Relaxed structures from a DFT study of these cases:
- a 2-atom Pt cluster on bare wurtzite ZnO(10-10)
- a single Pt adatom on bare wurtzite ZnO(10-10)
- a 3-atom Pt cluster on bare wurtzite ZnO(10-10)
- a 4-atom Pt cluster on bare wurtzite ZnO(10-10)
- a 5-atom Pt cluster on bare wurtzite ZnO(10-10)
- a 6-atom Pt cluster on bare wurtzite ZnO(10-10)

They can include metastable forms and reference structures, such as a clean host or a free molecule. Learned potentials proposed many of the starting structures, and made any amorphous part.

A slab (O64Pt2Zn64, net moment 2 μB), relaxed in r2SCAN+rVV10 with the first 64 atoms held:
130
Lattice="12.9027 0 0 0 10.3924 0 0 0 27.8" pbc="T T F"
O 1.607 1.972 2
O 4.833 1.972 2
O 8.059 1.972 2
O 11.284 1.972 2
O 1.607 7.168 2
O 4.833 7.168 2
O 8.059 7.168 2
O 11.284 7.168 2
Zn 1.607 0.163 2.344
Zn 4.833 0.163 2.344
Zn 8.059 0.163 2.344
Zn 11.284 0.163 2.344
Zn 1.607 5.359 2.344
Zn 4.833 5.359 2.344
Zn 8.059 5.359 2.344
Zn 11.284 5.359 2.344
Zn 3.22 2.578 2.815
Zn 6.446 2.578 2.815
Zn 9.671 2.578 2.815
Zn 12.897 2.578 2.815
Zn 3.22 7.774 2.815
Zn 6.446 7.774 2.815
Zn 9.671 7.774 2.815
Zn 12.897 7.774 2.815
O 3.22 4.541 2.964
O 6.446 4.541 2.964
O 9.671 4.541 2.964
O 12.897 4.541 2.964
O 3.22 9.737 2.964
O 6.446 9.737 2.964
O 9.671 9.737 2.964
O 12.897 9.737 2.964
O 3.22 1.941 4.765
O 6.446 1.941 4.765
O 9.671 1.941 4.765
O 12.897 1.941 4.765
O 3.22 7.137 4.765
O 6.446 7.137 4.765
O 9.671 7.137 4.765
O 12.897 7.137 4.765
Zn 3.22 5.179 4.878
Zn 6.446 5.179 4.878
Zn 9.671 5.179 4.878
Zn 12.897 5.179 4.878
Zn 3.22 10.376 4.878
Zn 6.446 10.376 4.878
Zn 9.671 10.376 4.878
Zn 12.897 10.376 4.878
Zn 1.607 2.556 5.675
Zn 4.833 2.556 5.675
Zn 8.059 2.556 5.675
Zn 11.284 2.556 5.675
Zn 1.607 7.752 5.675
Zn 4.833 7.752 5.675
Zn 8.059 7.752 5.675
Zn 11.284 7.752 5.675
O 1.607 4.53 5.758
O 4.833 4.53 5.758
O 8.059 4.53 5.758
O 11.284 4.53 5.758
O 1.607 9.726 5.758
O 4.833 9.726 5.758
O 8.059 9.726 5.758
O 11.284 9.726 5.758
O 8.033 1.909 7.518
O 11.301 1.902 7.532
O 1.574 1.945 7.584
O 4.832 1.92 7.576
Zn 4.804 5.179 7.62
Zn 8.032 5.19 7.614
Zn 11.325 5.189 7.612
O 1.611 7.118 7.569
O 4.853 7.155 7.567
O 8.044 7.157 7.561
O 11.277 7.159 7.569
Zn 8.063 10.346 7.631
Zn 11.294 10.327 7.642
Zn 1.616 10.36 7.643
Zn 1.596 5.136 7.656
Zn 4.861 10.338 7.66
Zn 9.667 2.607 8.325
Zn 3.209 2.576 8.446
O 9.675 4.559 8.436
Zn 6.467 2.542 8.47
Zn 12.845 2.562 8.522
O 6.428 4.502 8.471
Zn 9.645 7.75 8.496
Zn 0 7.759 8.468
Zn 3.226 7.76 8.462
Zn 6.465 7.803 8.501
O 3.234 9.724 8.548
O 3.222 4.54 8.564
O 12.884 4.529 8.572
O 0.007 9.722 8.557
O 9.659 9.72 8.575
O 6.49 9.778 8.664
O 9.578 2.022 10.154
Zn 9.811 5.031 10.338
O 6.384 7.049 10.314
O 9.706 7.039 10.342
Zn 9.754 0.1 10.387
O 3.167 1.915 10.361
O 12.795 1.931 10.437
O 6.511 2.038 10.416
Zn 6.285 5.06 10.351
O 3.252 7.142 10.387
O 12.871 7.09 10.381
Zn 12.845 5.105 10.544
Zn 3.201 5.169 10.524
Zn 3.226 10.339 10.494
Zn 0.031 10.363 10.499
Zn 6.504 0.072 10.563
Zn 1.539 2.731 10.987
Zn 4.793 2.672 11.001
Zn 1.594 7.894 10.978
Zn 11.244 7.94 10.969
Zn 4.888 7.982 11
O 8.044 4.825 11.209
Zn 11.105 2.538 11.298
Zn 8.108 2.855 11.282
O 1.591 4.546 11.323
O 4.79 4.489 11.347
Zn 8.043 6.885 11.347
O 1.624 9.712 11.313
O 4.884 9.805 11.306
O 11.281 9.757 11.259
O 11.267 4.418 11.361
O 7.817 8.402 12.483
Pt 8.304 10.166 12.465
Pt 9.311 1.814 13.183

A slab (O64Pt2Zn64, net moment 2 μB), relaxed in PBEsol with the first 64 atoms held:
130
Lattice="12.9027 0 0 0 10.3924 0 0 0 27.8" pbc="T T F"
O 1.607 1.972 2
O 4.833 1.972 2
O 8.059 1.972 2
O 11.284 1.972 2
O 1.607 7.168 2
O 4.833 7.168 2
O 8.059 7.168 2
O 11.284 7.168 2
Zn 1.607 0.163 2.344
Zn 4.833 0.163 2.344
Zn 8.059 0.163 2.344
Zn 11.284 0.163 2.344
Zn 1.607 5.359 2.344
Zn 4.833 5.359 2.344
Zn 8.059 5.359 2.344
Zn 11.284 5.359 2.344
Zn 3.22 2.578 2.815
Zn 6.446 2.578 2.815
Zn 9.671 2.578 2.815
Zn 12.897 2.578 2.815
Zn 3.22 7.774 2.815
Zn 6.446 7.774 2.815
Zn 9.671 7.774 2.815
Zn 12.897 7.774 2.815
O 3.22 4.541 2.964
O 6.446 4.541 2.964
O 9.671 4.541 2.964
O 12.897 4.541 2.964
O 3.22 9.737 2.964
O 6.446 9.737 2.964
O 9.671 9.737 2.964
O 12.897 9.737 2.964
O 3.22 1.941 4.765
O 6.446 1.941 4.765
O 9.671 1.941 4.765
O 12.897 1.941 4.765
O 3.22 7.137 4.765
O 6.446 7.137 4.765
O 9.671 7.137 4.765
O 12.897 7.137 4.765
Zn 3.22 5.179 4.878
Zn 6.446 5.179 4.878
Zn 9.671 5.179 4.878
Zn 12.897 5.179 4.878
Zn 3.22 10.376 4.878
Zn 6.446 10.376 4.878
Zn 9.671 10.376 4.878
Zn 12.897 10.376 4.878
Zn 1.607 2.556 5.675
Zn 4.833 2.556 5.675
Zn 8.059 2.556 5.675
Zn 11.284 2.556 5.675
Zn 1.607 7.752 5.675
Zn 4.833 7.752 5.675
Zn 8.059 7.752 5.675
Zn 11.284 7.752 5.675
O 1.607 4.53 5.758
O 4.833 4.53 5.758
O 8.059 4.53 5.758
O 11.284 4.53 5.758
O 1.607 9.726 5.758
O 4.833 9.726 5.758
O 8.059 9.726 5.758
O 11.284 9.726 5.758
O 1.609 1.929 7.544
O 4.819 1.939 7.573
O 8.081 1.939 7.577
O 11.292 1.93 7.551
Zn 4.84 5.145 7.647
Zn 8.056 5.142 7.649
Zn 1.625 5.161 7.637
Zn 11.269 5.158 7.637
O 1.613 7.142 7.568
O 4.833 7.129 7.566
O 8.054 7.126 7.565
O 11.279 7.14 7.569
Zn 1.599 10.361 7.634
Zn 4.825 10.362 7.644
Zn 8.052 10.361 7.641
Zn 11.287 10.36 7.637
Zn 0.002 2.646 8.435
Zn 6.444 7.785 8.447
Zn 3.185 2.588 8.49
Zn 6.448 2.56 8.457
Zn 9.713 2.583 8.498
O 12.898 4.602 8.533
Zn 12.898 7.719 8.473
Zn 3.226 7.762 8.462
Zn 9.662 7.755 8.46
O 6.447 4.524 8.56
O 9.67 4.545 8.559
O 3.226 4.55 8.556
O 3.204 9.727 8.573
O 6.439 9.745 8.574
O 9.675 9.722 8.563
O 12.894 9.691 8.574
O 0.043 1.989 10.241
Zn 9.549 0.019 10.442
Zn 0.02 0.068 10.385
O 6.455 1.931 10.388
O 9.699 1.949 10.393
O 3.217 1.958 10.375
O 0 7.095 10.421
O 3.214 7.112 10.386
O 6.441 7.122 10.357
O 9.675 7.092 10.383
Zn 3.28 0.023 10.464
Zn 12.9 5.04 10.52
Zn 3.194 5.107 10.523
Zn 9.718 5.083 10.531
Zn 6.452 5.155 10.509
Zn 6.426 10.363 10.542
Zn 4.828 2.776 10.972
Zn 8.08 2.772 10.977
Zn 1.614 7.885 11.024
Zn 4.835 7.935 10.981
Zn 8.057 7.918 10.979
Zn 11.281 7.854 11.013
O 11.298 4.439 11.333
O 1.611 4.493 11.339
O 4.839 4.583 11.342
O 8.063 4.58 11.343
O 11.186 9.717 11.32
Zn 1.574 2.608 11.391
Zn 11.381 2.55 11.36
O 1.629 9.75 11.368
O 4.813 9.738 11.37
O 8.036 9.723 11.36
Pt 11.897 0.517 12.796
Pt 1.427 0.71 13.005

A slab (O64Pt2Zn64, net moment 2 μB), relaxed in rev-vdW-DF2 with the first 64 atoms held:
130
Lattice="12.9027 0 0 0 10.3924 0 0 0 27.8" pbc="T T F"
O 1.607 1.972 2
O 4.833 1.972 2
O 8.059 1.972 2
O 11.284 1.972 2
O 1.607 7.168 2
O 4.833 7.168 2
O 8.059 7.168 2
O 11.284 7.168 2
Zn 1.607 0.163 2.344
Zn 4.833 0.163 2.344
Zn 8.059 0.163 2.344
Zn 11.284 0.163 2.344
Zn 1.607 5.359 2.344
Zn 4.833 5.359 2.344
Zn 8.059 5.359 2.344
Zn 11.284 5.359 2.344
Zn 3.22 2.578 2.815
Zn 6.446 2.578 2.815
Zn 9.671 2.578 2.815
Zn 12.897 2.578 2.815
Zn 3.22 7.774 2.815
Zn 6.446 7.774 2.815
Zn 9.671 7.774 2.815
Zn 12.897 7.774 2.815
O 3.22 4.541 2.964
O 6.446 4.541 2.964
O 9.671 4.541 2.964
O 12.897 4.541 2.964
O 3.22 9.737 2.964
O 6.446 9.737 2.964
O 9.671 9.737 2.964
O 12.897 9.737 2.964
O 3.22 1.941 4.765
O 6.446 1.941 4.765
O 9.671 1.941 4.765
O 12.897 1.941 4.765
O 3.22 7.137 4.765
O 6.446 7.137 4.765
O 9.671 7.137 4.765
O 12.897 7.137 4.765
Zn 3.22 5.179 4.878
Zn 6.446 5.179 4.878
Zn 9.671 5.179 4.878
Zn 12.897 5.179 4.878
Zn 3.22 10.376 4.878
Zn 6.446 10.376 4.878
Zn 9.671 10.376 4.878
Zn 12.897 10.376 4.878
Zn 1.607 2.556 5.675
Zn 4.833 2.556 5.675
Zn 8.059 2.556 5.675
Zn 11.284 2.556 5.675
Zn 1.607 7.752 5.675
Zn 4.833 7.752 5.675
Zn 8.059 7.752 5.675
Zn 11.284 7.752 5.675
O 1.607 4.53 5.758
O 4.833 4.53 5.758
O 8.059 4.53 5.758
O 11.284 4.53 5.758
O 1.607 9.726 5.758
O 4.833 9.726 5.758
O 8.059 9.726 5.758
O 11.284 9.726 5.758
O 1.607 1.932 7.568
O 4.819 1.941 7.596
O 8.081 1.941 7.599
O 11.294 1.933 7.575
O 1.613 7.141 7.588
O 4.835 7.131 7.587
O 8.053 7.128 7.587
O 11.279 7.14 7.589
Zn 4.841 5.136 7.671
Zn 8.055 5.133 7.673
Zn 11.27 5.147 7.661
Zn 1.625 5.15 7.66
Zn 1.6 10.352 7.658
Zn 4.827 10.353 7.669
Zn 8.05 10.352 7.665
Zn 11.287 10.351 7.66
Zn 6.448 2.548 8.518
Zn 0.002 2.625 8.507
Zn 3.185 2.573 8.55
Zn 3.226 7.748 8.518
Zn 9.663 7.742 8.515
Zn 12.898 7.706 8.528
Zn 6.444 7.773 8.507
Zn 9.713 2.569 8.556
O 6.447 4.525 8.62
O 9.67 4.545 8.617
O 3.226 4.55 8.614
O 12.898 4.598 8.591
O 3.205 9.727 8.627
O 6.44 9.747 8.637
O 9.674 9.721 8.618
O 12.894 9.69 8.626
O 0.04 1.985 10.339
O 6.441 7.124 10.434
Zn 3.276 0.007 10.534
Zn 9.555 0.004 10.514
Zn 0.02 0.055 10.457
O 6.455 1.929 10.465
O 9.704 1.945 10.469
O 3.211 1.954 10.452
O 0 7.094 10.491
O 3.214 7.111 10.457
O 9.675 7.093 10.455
Zn 12.901 5.029 10.594
Zn 3.195 5.095 10.597
Zn 6.451 5.143 10.585
Zn 9.716 5.073 10.606
Zn 6.426 10.35 10.626
Zn 8.084 2.748 11.126
Zn 4.824 2.751 11.12
Zn 4.834 7.91 11.13
Zn 8.058 7.895 11.128
Zn 11.282 7.828 11.153
Zn 1.614 7.858 11.165
O 11.298 4.446 11.45
O 11.203 9.712 11.426
Zn 11.378 2.546 11.492
Zn 1.576 2.6 11.523
O 1.611 4.497 11.455
O 4.839 4.578 11.458
O 8.062 4.576 11.459
O 1.62 9.743 11.472
O 4.806 9.735 11.486
O 8.044 9.721 11.476
Pt 11.88 0.505 12.952
Pt 1.44 0.696 13.163

A slab (O64Pt2Zn64, net moment 2 μB), relaxed in PBEsol with the first 64 atoms held:
130
Lattice="12.9027 0 0 0 10.3924 0 0 0 27.8" pbc="T T F"
O 1.607 1.972 2
O 4.833 1.972 2
O 8.059 1.972 2
O 11.284 1.972 2
O 1.607 7.168 2
O 4.833 7.168 2
O 8.059 7.168 2
O 11.284 7.168 2
Zn 1.607 0.163 2.344
Zn 4.833 0.163 2.344
Zn 8.059 0.163 2.344
Zn 11.284 0.163 2.344
Zn 1.607 5.359 2.344
Zn 4.833 5.359 2.344
Zn 8.059 5.359 2.344
Zn 11.284 5.359 2.344
Zn 3.22 2.578 2.815
Zn 6.446 2.578 2.815
Zn 9.671 2.578 2.815
Zn 12.897 2.578 2.815
Zn 3.22 7.774 2.815
Zn 6.446 7.774 2.815
Zn 9.671 7.774 2.815
Zn 12.897 7.774 2.815
O 3.22 4.541 2.964
O 6.446 4.541 2.964
O 9.671 4.541 2.964
O 12.897 4.541 2.964
O 3.22 9.737 2.964
O 6.446 9.737 2.964
O 9.671 9.737 2.964
O 12.897 9.737 2.964
O 3.22 1.941 4.765
O 6.446 1.941 4.765
O 9.671 1.941 4.765
O 12.897 1.941 4.765
O 3.22 7.137 4.765
O 6.446 7.137 4.765
O 9.671 7.137 4.765
O 12.897 7.137 4.765
Zn 3.22 5.179 4.878
Zn 6.446 5.179 4.878
Zn 9.671 5.179 4.878
Zn 12.897 5.179 4.878
Zn 3.22 10.376 4.878
Zn 6.446 10.376 4.878
Zn 9.671 10.376 4.878
Zn 12.897 10.376 4.878
Zn 1.607 2.556 5.675
Zn 4.833 2.556 5.675
Zn 8.059 2.556 5.675
Zn 11.284 2.556 5.675
Zn 1.607 7.752 5.675
Zn 4.833 7.752 5.675
Zn 8.059 7.752 5.675
Zn 11.284 7.752 5.675
O 1.607 4.53 5.758
O 4.833 4.53 5.758
O 8.059 4.53 5.758
O 11.284 4.53 5.758
O 1.607 9.726 5.758
O 4.833 9.726 5.758
O 8.059 9.726 5.758
O 11.284 9.726 5.758
O 1.609 1.927 7.563
O 4.833 1.93 7.562
O 8.057 1.928 7.563
O 11.284 1.933 7.562
Zn 1.613 5.165 7.641
Zn 4.833 5.157 7.647
Zn 8.053 5.165 7.641
Zn 11.284 5.159 7.641
O 1.598 7.14 7.57
O 4.833 7.134 7.573
O 8.068 7.14 7.57
O 11.284 7.133 7.561
Zn 1.613 10.344 7.643
Zn 4.833 10.345 7.648
Zn 8.053 10.344 7.643
Zn 11.284 10.354 7.635
Zn 9.669 2.581 8.445
Zn 12.899 2.581 8.445
Zn 3.221 2.581 8.45
Zn 6.445 2.581 8.45
O 9.668 4.537 8.544
O 12.9 4.537 8.544
Zn 3.214 7.772 8.468
Zn 6.452 7.772 8.468
Zn 9.688 7.774 8.478
Zn 12.881 7.774 8.477
O 3.219 4.541 8.562
O 6.447 4.542 8.562
O 3.219 9.733 8.565
O 6.446 9.733 8.565
O 9.678 9.741 8.564
O 12.89 9.741 8.564
O 3.225 1.928 10.364
O 6.441 1.928 10.364
O 9.681 1.941 10.366
O 12.888 1.941 10.366
O 3.203 7.139 10.389
O 6.463 7.139 10.389
O 9.674 7.13 10.366
O 12.895 7.13 10.366
Zn 0.025 5.157 10.486
Zn 3.22 5.174 10.52
Zn 6.446 5.174 10.52
Zn 9.641 5.157 10.486
Zn 0.04 10.368 10.47
Zn 3.228 10.356 10.521
Zn 6.437 10.356 10.521
Zn 9.626 10.368 10.47
Zn 1.613 2.751 10.975
Zn 4.833 2.769 10.971
Zn 8.053 2.751 10.975
Zn 11.284 2.798 10.973
Zn 4.833 7.947 10.986
Zn 1.583 7.956 11.031
Zn 8.083 7.956 11.031
O 1.613 4.555 11.339
O 4.833 4.573 11.337
O 8.053 4.555 11.339
O 11.284 4.614 11.305
Zn 11.284 7.599 11.31
O 1.61 9.773 11.347
O 4.833 9.754 11.349
O 8.055 9.774 11.347
O 11.284 9.85 11.335
Pt 11.283 9.104 13.178
Pt 11.281 7.975 15.191

A slab (O64Pt2Zn64, net moment 2 μB), relaxed in rev-vdW-DF2 with the first 64 atoms held:
130
Lattice="12.9027 0 0 0 10.3924 0 0 0 27.8" pbc="T T F"
O 1.607 1.972 2
O 4.833 1.972 2
O 8.059 1.972 2
O 11.284 1.972 2
O 1.607 7.168 2
O 4.833 7.168 2
O 8.059 7.168 2
O 11.284 7.168 2
Zn 1.607 0.163 2.344
Zn 4.833 0.163 2.344
Zn 8.059 0.163 2.344
Zn 11.284 0.163 2.344
Zn 1.607 5.359 2.344
Zn 4.833 5.359 2.344
Zn 8.059 5.359 2.344
Zn 11.284 5.359 2.344
Zn 3.22 2.578 2.815
Zn 6.446 2.578 2.815
Zn 9.671 2.578 2.815
Zn 12.897 2.578 2.815
Zn 3.22 7.774 2.815
Zn 6.446 7.774 2.815
Zn 9.671 7.774 2.815
Zn 12.897 7.774 2.815
O 3.22 4.541 2.964
O 6.446 4.541 2.964
O 9.671 4.541 2.964
O 12.897 4.541 2.964
O 3.22 9.737 2.964
O 6.446 9.737 2.964
O 9.671 9.737 2.964
O 12.897 9.737 2.964
O 3.22 1.941 4.765
O 6.446 1.941 4.765
O 9.671 1.941 4.765
O 12.897 1.941 4.765
O 3.22 7.137 4.765
O 6.446 7.137 4.765
O 9.671 7.137 4.765
O 12.897 7.137 4.765
Zn 3.22 5.179 4.878
Zn 6.446 5.179 4.878
Zn 9.671 5.179 4.878
Zn 12.897 5.179 4.878
Zn 3.22 10.376 4.878
Zn 6.446 10.376 4.878
Zn 9.671 10.376 4.878
Zn 12.897 10.376 4.878
Zn 1.607 2.556 5.675
Zn 4.833 2.556 5.675
Zn 8.059 2.556 5.675
Zn 11.284 2.556 5.675
Zn 1.607 7.752 5.675
Zn 4.833 7.752 5.675
Zn 8.059 7.752 5.675
Zn 11.284 7.752 5.675
O 1.607 4.53 5.758
O 4.833 4.53 5.758
O 8.059 4.53 5.758
O 11.284 4.53 5.758
O 1.607 9.726 5.758
O 4.833 9.726 5.758
O 8.059 9.726 5.758
O 11.284 9.726 5.758
O 1.609 1.931 7.585
O 4.833 1.932 7.585
O 8.056 1.931 7.585
O 11.284 1.936 7.584
O 1.602 7.14 7.59
O 4.833 7.136 7.595
O 8.064 7.14 7.59
O 11.284 7.133 7.581
Zn 4.833 5.149 7.672
Zn 11.284 5.149 7.667
Zn 1.613 5.154 7.666
Zn 8.053 5.154 7.666
Zn 1.615 10.337 7.667
Zn 4.833 10.336 7.674
Zn 8.05 10.337 7.667
Zn 11.284 10.346 7.658
Zn 3.221 2.569 8.511
Zn 6.444 2.569 8.511
Zn 9.668 2.569 8.504
Zn 12.9 2.569 8.504
Zn 3.214 7.759 8.528
Zn 6.451 7.759 8.528
Zn 9.684 7.761 8.528
Zn 12.885 7.761 8.528
O 3.22 4.542 8.622
O 6.446 4.542 8.622
O 9.668 4.538 8.606
O 12.901 4.538 8.605
O 3.22 9.734 8.626
O 6.446 9.734 8.626
O 9.676 9.74 8.616
O 12.892 9.74 8.616
O 3.223 1.927 10.441
O 6.442 1.927 10.441
O 9.678 1.934 10.441
O 12.89 1.934 10.441
O 9.671 7.133 10.436
O 12.897 7.133 10.435
O 3.203 7.137 10.466
O 6.462 7.137 10.466
Zn 0.04 10.352 10.541
Zn 9.626 10.352 10.541
Zn 0.021 5.15 10.568
Zn 9.645 5.15 10.568
Zn 3.219 5.161 10.598
Zn 6.447 5.161 10.598
Zn 3.227 10.343 10.6
Zn 6.438 10.343 10.6
Zn 1.611 2.728 11.126
Zn 4.833 2.743 11.122
Zn 8.055 2.728 11.126
Zn 11.284 2.766 11.118
Zn 4.833 7.923 11.137
Zn 1.584 7.932 11.18
Zn 8.082 7.932 11.18
O 11.284 4.598 11.419
Zn 11.284 7.635 11.383
O 11.284 9.821 11.431
O 1.61 4.551 11.456
O 4.833 4.566 11.456
O 8.055 4.551 11.456
O 4.833 9.75 11.467
O 1.607 9.768 11.465
O 8.059 9.768 11.465
Pt 11.283 9.095 13.316
Pt 11.283 7.909 15.319

A slab (O64Pt3Zn64), relaxed in r2SCAN+rVV10 with the first 64 atoms held:
131
Lattice="12.9027 0 0 0 10.3924 0 0 0 27.8" pbc="T T F"
O 1.607 1.972 2
O 4.833 1.972 2
O 8.059 1.972 2
O 11.284 1.972 2
O 1.607 7.168 2
O 4.833 7.168 2
O 8.059 7.168 2
O 11.284 7.168 2
Zn 1.607 0.163 2.344
Zn 4.833 0.163 2.344
Zn 8.059 0.163 2.344
Zn 11.284 0.163 2.344
Zn 1.607 5.359 2.344
Zn 4.833 5.359 2.344
Zn 8.059 5.359 2.344
Zn 11.284 5.359 2.344
Zn 3.22 2.578 2.815
Zn 6.446 2.578 2.815
Zn 9.671 2.578 2.815
Zn 12.897 2.578 2.815
Zn 3.22 7.774 2.815
Zn 6.446 7.774 2.815
Zn 9.671 7.774 2.815
Zn 12.897 7.774 2.815
O 3.22 4.541 2.964
O 6.446 4.541 2.964
O 9.671 4.541 2.964
O 12.897 4.541 2.964
O 3.22 9.737 2.964
O 6.446 9.737 2.964
O 9.671 9.737 2.964
O 12.897 9.737 2.964
O 3.22 1.941 4.765
O 6.446 1.941 4.765
O 9.671 1.941 4.765
O 12.897 1.941 4.765
O 3.22 7.137 4.765
O 6.446 7.137 4.765
O 9.671 7.137 4.765
O 12.897 7.137 4.765
Zn 3.22 5.179 4.878
Zn 6.446 5.179 4.878
Zn 9.671 5.179 4.878
Zn 12.897 5.179 4.878
Zn 3.22 10.376 4.878
Zn 6.446 10.376 4.878
Zn 9.671 10.376 4.878
Zn 12.897 10.376 4.878
Zn 1.607 2.556 5.675
Zn 4.833 2.556 5.675
Zn 8.059 2.556 5.675
Zn 11.284 2.556 5.675
Zn 1.607 7.752 5.675
Zn 4.833 7.752 5.675
Zn 8.059 7.752 5.675
Zn 11.284 7.752 5.675
O 1.607 4.53 5.758
O 4.833 4.53 5.758
O 8.059 4.53 5.758
O 11.284 4.53 5.758
O 1.607 9.726 5.758
O 4.833 9.726 5.758
O 8.059 9.726 5.758
O 11.284 9.726 5.758
O 1.61 1.927 7.542
O 11.281 1.927 7.542
O 4.807 1.945 7.585
O 8.084 1.945 7.585
Zn 4.84 5.144 7.641
Zn 8.052 5.144 7.641
Zn 1.631 5.16 7.628
Zn 11.26 5.16 7.629
O 1.62 7.141 7.562
O 4.84 7.127 7.557
O 8.052 7.127 7.557
O 11.271 7.141 7.562
Zn 1.602 10.364 7.628
Zn 4.835 10.367 7.638
Zn 8.056 10.368 7.638
Zn 11.289 10.363 7.628
Zn 12.897 2.623 8.427
Zn 12.897 7.74 8.437
Zn 3.235 7.772 8.442
Zn 6.446 7.776 8.445
Zn 9.656 7.772 8.442
Zn 3.169 2.57 8.52
Zn 6.446 2.575 8.45
Zn 9.722 2.57 8.521
O 3.228 4.532 8.538
O 9.663 4.532 8.538
O 12.897 4.581 8.489
O 6.446 4.535 8.557
O 3.211 9.736 8.56
O 6.446 9.739 8.565
O 9.681 9.736 8.561
O 12.897 9.703 8.562
O 12.896 1.98 10.233
O 3.267 7.096 10.342
O 9.623 7.096 10.342
O 12.897 7.088 10.347
Zn 3.256 0.021 10.444
Zn 9.636 0.022 10.445
Zn 12.897 0.043 10.386
O 6.446 1.94 10.372
O 3.14 1.968 10.434
O 9.752 1.968 10.435
Zn 12.897 5.061 10.438
O 6.446 7.134 10.361
Zn 3.231 5.096 10.484
Zn 9.659 5.096 10.484
Zn 6.446 5.157 10.507
Zn 6.446 10.376 10.517
Zn 4.802 2.729 10.989
Zn 8.089 2.728 10.989
Zn 1.629 7.734 11.01
Zn 11.262 7.733 11.01
Zn 4.843 7.956 10.985
Zn 8.049 7.956 10.985
O 4.844 4.544 11.328
O 8.047 4.543 11.328
O 1.611 4.581 11.297
O 11.281 4.582 11.297
O 1.665 9.593 11.318
O 11.227 9.592 11.317
O 4.819 9.767 11.334
O 8.073 9.768 11.334
Zn 1.462 2.699 11.436
Zn 11.429 2.699 11.438
Pt 1.197 0.576 12.788
Pt 11.692 0.575 12.788
Pt 12.895 2.562 13.732

A slab (O64Pt3Zn64, net moment 2 μB), relaxed in r2SCAN+rVV10 with the first 64 atoms held:
131
Lattice="12.9027 0 0 0 10.3924 0 0 0 27.8" pbc="T T F"
O 1.607 1.972 2
O 4.833 1.972 2
O 8.059 1.972 2
O 11.284 1.972 2
O 1.607 7.168 2
O 4.833 7.168 2
O 8.059 7.168 2
O 11.284 7.168 2
Zn 1.607 0.163 2.344
Zn 4.833 0.163 2.344
Zn 8.059 0.163 2.344
Zn 11.284 0.163 2.344
Zn 1.607 5.359 2.344
Zn 4.833 5.359 2.344
Zn 8.059 5.359 2.344
Zn 11.284 5.359 2.344
Zn 3.22 2.578 2.815
Zn 6.446 2.578 2.815
Zn 9.671 2.578 2.815
Zn 12.897 2.578 2.815
Zn 3.22 7.774 2.815
Zn 6.446 7.774 2.815
Zn 9.671 7.774 2.815
Zn 12.897 7.774 2.815
O 3.22 4.541 2.964
O 6.446 4.541 2.964
O 9.671 4.541 2.964
O 12.897 4.541 2.964
O 3.22 9.737 2.964
O 6.446 9.737 2.964
O 9.671 9.737 2.964
O 12.897 9.737 2.964
O 3.22 1.941 4.765
O 6.446 1.941 4.765
O 9.671 1.941 4.765
O 12.897 1.941 4.765
O 3.22 7.137 4.765
O 6.446 7.137 4.765
O 9.671 7.137 4.765
O 12.897 7.137 4.765
Zn 3.22 5.179 4.878
Zn 6.446 5.179 4.878
Zn 9.671 5.179 4.878
Zn 12.897 5.179 4.878
Zn 3.22 10.376 4.878
Zn 6.446 10.376 4.878
Zn 9.671 10.376 4.878
Zn 12.897 10.376 4.878
Zn 1.607 2.556 5.675
Zn 4.833 2.556 5.675
Zn 8.059 2.556 5.675
Zn 11.284 2.556 5.675
Zn 1.607 7.752 5.675
Zn 4.833 7.752 5.675
Zn 8.059 7.752 5.675
Zn 11.284 7.752 5.675
O 1.607 4.53 5.758
O 4.833 4.53 5.758
O 8.059 4.53 5.758
O 11.284 4.53 5.758
O 1.607 9.726 5.758
O 4.833 9.726 5.758
O 8.059 9.726 5.758
O 11.284 9.726 5.758
O 1.617 1.927 7.544
O 11.277 1.93 7.535
O 4.841 1.94 7.569
O 8.091 1.938 7.574
Zn 4.821 5.138 7.649
Zn 8.039 5.148 7.639
Zn 1.63 5.165 7.623
Zn 11.263 5.158 7.63
O 1.612 7.136 7.562
O 4.829 7.116 7.561
O 8.054 7.129 7.562
O 11.273 7.134 7.562
Zn 1.598 10.351 7.642
Zn 4.841 10.358 7.64
Zn 8.076 10.36 7.645
Zn 11.277 10.363 7.633
Zn 12.886 2.609 8.407
Zn 3.225 7.769 8.45
Zn 6.441 7.776 8.441
Zn 12.892 7.751 8.44
Zn 3.211 2.57 8.453
Zn 6.47 2.562 8.459
Zn 9.717 2.581 8.513
O 9.656 4.545 8.527
O 0.006 4.572 8.504
Zn 9.662 7.772 8.452
O 3.222 9.725 8.539
O 3.204 4.534 8.59
O 6.431 4.525 8.556
O 6.456 9.735 8.552
O 9.687 9.733 8.588
O 12.879 9.707 8.55
O 12.9 1.952 10.216
O 6.435 7.113 10.35
Zn 0.011 0.022 10.426
O 3.255 1.928 10.353
O 6.481 1.929 10.38
O 9.748 1.967 10.396
Zn 12.846 5.104 10.417
O -0.001 7.103 10.363
O 3.205 7.095 10.366
O 9.66 7.113 10.363
Zn 9.634 0.033 10.497
Zn 3.219 5.128 10.524
Zn 6.427 5.144 10.502
Zn 9.648 5.112 10.478
Zn 3.248 10.346 10.478
Zn 6.461 10.356 10.508
Zn 4.866 2.727 11.01
Zn 8.121 2.734 11.008
Zn 11.28 7.821 11.02
Zn 1.605 7.943 10.973
Zn 4.823 7.918 10.979
Zn 8.044 7.921 10.984
Zn 1.607 2.454 11.137
O 11.257 4.52 11.244
O 4.818 4.54 11.346
O 8.033 4.554 11.32
O 4.844 9.73 11.309
O 8.072 9.731 11.327
O 1.602 9.76 11.263
O 1.568 4.575 11.395
O 11.264 9.676 11.375
Zn 11.411 2.642 11.455
Pt 11.688 0.606 12.869
Pt 0.715 3.67 13.012
Pt 12.499 2.173 14.47
